Relaxed surfaces of Na2ZnF4 (Pbam)

Miller indices refer to the conventional cell with roughly a = 5.5 Å, b = 9.6 Å, c = 3.2 Å. A slab's termination, or an adsorbate's site, needn't be the most stable one. Unless it was free, the lattice is the bulk crystal's, which may come from another functional.

A (111) slab (32 F, 16 Na and 8 Zn atoms), relaxed in r2SCAN:
56
Lattice="6.4069 0 0 1.5655 9.8599 0 0 0 24.4738" pbc="T T F"
F 0.9 2.314 7.418
F 3.621 3.626 7.695
Na 5.152 2.021 7.843
Na 1.961 7.331 7.764
F 7.477 9.335 7.8
F 6.209 6.909 8.055
F 3.439 0.657 8.431
Zn 1.807 3.655 8.384
Zn 5.73 8.751 8.474
Na 4.577 5.428 8.561
Na 1.239 0.534 8.782
F 3.797 8.039 8.8
F 2.265 5.498 8.996
F 6.293 4.114 9.211
F 5.84 1.399 10.011
F 2.026 2.803 10.206
Na 6.888 6.253 10.246
F 5.996 8.493 10.449
Na 3.649 1.337 10.61
F 4.677 6.07 10.765
Zn 6.473 3.023 10.925
Zn 4.049 7.925 10.923
F 3.428 9.777 10.998
Na 2.91 4.744 11.233
F 2.176 7.277 11.478
Na 7.65 9.584 11.566
F 4.591 3.265 11.773
F 7.132 4.66 11.837
F 4.261 0.588 12.637
F 0.395 1.983 12.701
Na 5.309 5.524 12.908
F 4.376 7.83 12.996
Na 2.077 0.504 13.241
Zn 4.92 2.225 13.549
F 3.124 5.331 13.476
Zn 2.502 7.183 13.551
F 1.874 9.038 13.709
Na 1.337 3.911 13.864
F 6.963 6.614 14.025
Na 6.071 8.855 14.227
F 2.96 2.445 14.267
F 5.553 3.849 14.463
F 5.101 1.133 15.262
F 4.286 9.61 15.478
Na 3.747 4.714 15.691
F 2.755 7.068 15.674
Na 1.974 9.68 15.913
F 1.547 4.59 16.042
Zn 7.229 6.357 16
Zn 3.18 1.593 16.09
F 6.75 8.198 16.419
Na 6.242 3.227 16.631
F 5.482 5.773 16.674
Na 4.591 7.776 16.71
F 1.365 1.621 16.779
F 4.087 2.934 17.055

A (101) slab (32 F, 16 Na and 8 Zn atoms), relaxed in r2SCAN:
56
Lattice="6.4069 0 0 0 9.4678 0 0 0 25.9369" pbc="T T F"
F 3.578 4.301 7.656
F 0.864 3.066 7.763
Na 4.413 6.229 8.083
Na 5.134 2.82 8.206
Zn 1.766 4.637 8.288
F 2.252 6.545 8.436
F 5.945 0.356 8.903
F 6.266 5.379 8.899
F 3.451 1.724 9.183
Na 0.574 7.778 9.324
Na 1.242 1.69 9.542
Zn 4.205 0.062 9.746
F 4.689 7.632 9.814
F 1.997 4.343 10.284
F 2.277 8.96 10.304
F 5.834 2.955 10.455
Na 2.888 6.521 10.733
Zn 0.06 4.778 10.873
Na 3.64 3.047 11.055
F 0.702 6.612 11.304
F 4.59 5.238 11.618
F 4.457 0.411 11.699
F 1.867 1.803 11.843
Na 5.34 7.725 12.136
Zn 2.482 0.003 12.32
Na 6.093 1.788 12.437
F 3.141 7.653 12.702
F 0.385 4.283 12.883
F 0.615 9.017 13.054
F 4.266 2.919 13.235
Na 1.314 6.522 13.5
Zn 4.925 4.737 13.617
Na 2.067 2.991 13.801
F 5.54 6.537 14.094
F 2.95 5.145 14.238
F 2.817 0.504 14.318
F 0.298 1.878 14.633
Na 3.767 7.781 14.882
Zn 0.94 0.044 15.064
Na 4.519 1.787 15.204
F 1.573 7.688 15.482
F 5.13 4.226 15.633
F 5.41 9.077 15.653
F 2.718 2.898 16.123
Zn 3.202 4.795 16.191
Na 6.165 6.424 16.395
Na 0.426 3.045 16.613
F 3.956 6.458 16.754
F 1.141 0.645 17.038
F 1.462 5.09 17.034
F 5.155 1.811 17.501
Zn 5.641 9.371 17.649
Na 2.273 7.554 17.731
Na 2.994 1.495 17.854
F 0.136 7.8 18.174
F 3.829 9.035 18.281

A (010) slab (16 F, 8 Na and 4 Zn atoms), relaxed in r2SCAN:
28
Lattice="3.167 0 0 0 5.5694 0 0 0 32.676" pbc="T T F"
F 1.584 0.927 7.472
Na 0 2.321 7.743
F 0 4.251 8.755
Zn 1.584 5.558 9.176
F 0 1.252 9.758
Na 0 3.184 11.009
F 1.584 4.798 11.006
Na 0 0.394 12.195
F 1.584 2.028 12.159
F 0 4.066 13.509
Zn 1.584 2.778 13.978
F 0 1.503 14.42
Na 0 5.174 15.684
F 1.584 3.537 15.794
F 1.584 0.752 16.882
Na 0 2.389 16.992
F 0 4.288 18.256
Zn 1.584 5.563 18.698
F 0 1.282 19.168
Na 0 3.179 20.481
F 1.584 4.812 20.517
Na 0 0.399 21.667
F 1.584 2.013 21.67
F 0 4.037 22.918
Zn 1.584 2.773 23.5
F 0 1.466 23.921
Na 0 5.106 24.933
F 1.584 3.712 25.204

A (011) slab (32 F, 16 Na and 8 Zn atoms), relaxed in r2SCAN:
56
Lattice="5.5694 0 0 0 9.9834 0 0 0 26.4914" pbc="T T F"
F 2.116 2.396 7.398
Na 2.347 7.605 7.6
F 4.137 8.679 7.973
Zn 2.742 3.886 8.28
F 3.356 5.626 8.309
F 1.297 9.513 8.268
Na 3.179 0.611 8.52
Na 0.508 1.714 8.911
F 0.784 6.771 8.89
F 4.165 3.006 9.33
Zn 5.525 8.521 9.353
F 1.452 3.86 9.763
Na 5.15 5.224 9.918
F 4.819 0.284 10.1
F 2.096 1.285 10.449
Na 2.358 6.402 10.45
F 4.287 7.527 10.786
Zn 2.82 2.948 11.126
F 1.276 8.411 11.117
F 3.545 4.717 11.494
Na 3.189 9.57 11.517
F 0.752 5.727 11.887
Na 0.411 0.83 11.95
F 4.116 2.09 12.429
Zn 0.012 7.486 12.407
F 1.528 2.921 12.717
Na 5.178 4.136 13.038
F 4.828 9.186 13.069
F 2.044 0.263 13.422
Na 2.393 5.313 13.454
F 4.313 6.528 13.774
Zn 2.797 1.963 14.084
F 1.332 7.36 14.062
Na 3.196 8.62 14.541
F 3.536 3.723 14.604
F 0.761 4.732 14.997
Na 0.405 9.862 14.974
F 4.06 1.038 15.375
Zn 0.035 6.501 15.366
F 1.502 1.923 15.706
Na 5.143 3.047 16.041
F 4.88 8.165 16.042
F 2.034 9.166 16.391
Na 2.366 4.226 16.573
F 4.237 5.59 16.728
Zn 2.74 0.928 17.139
F 1.38 6.444 17.161
F 3.569 2.679 17.601
Na 3.293 7.735 17.58
Na 0.395 8.838 17.971
F 0.571 3.824 18.182
Zn 5.527 5.564 18.211
F 4.082 9.92 18.223
F 1.352 0.77 18.518
Na 5.132 1.845 18.891
F 4.901 7.053 19.093
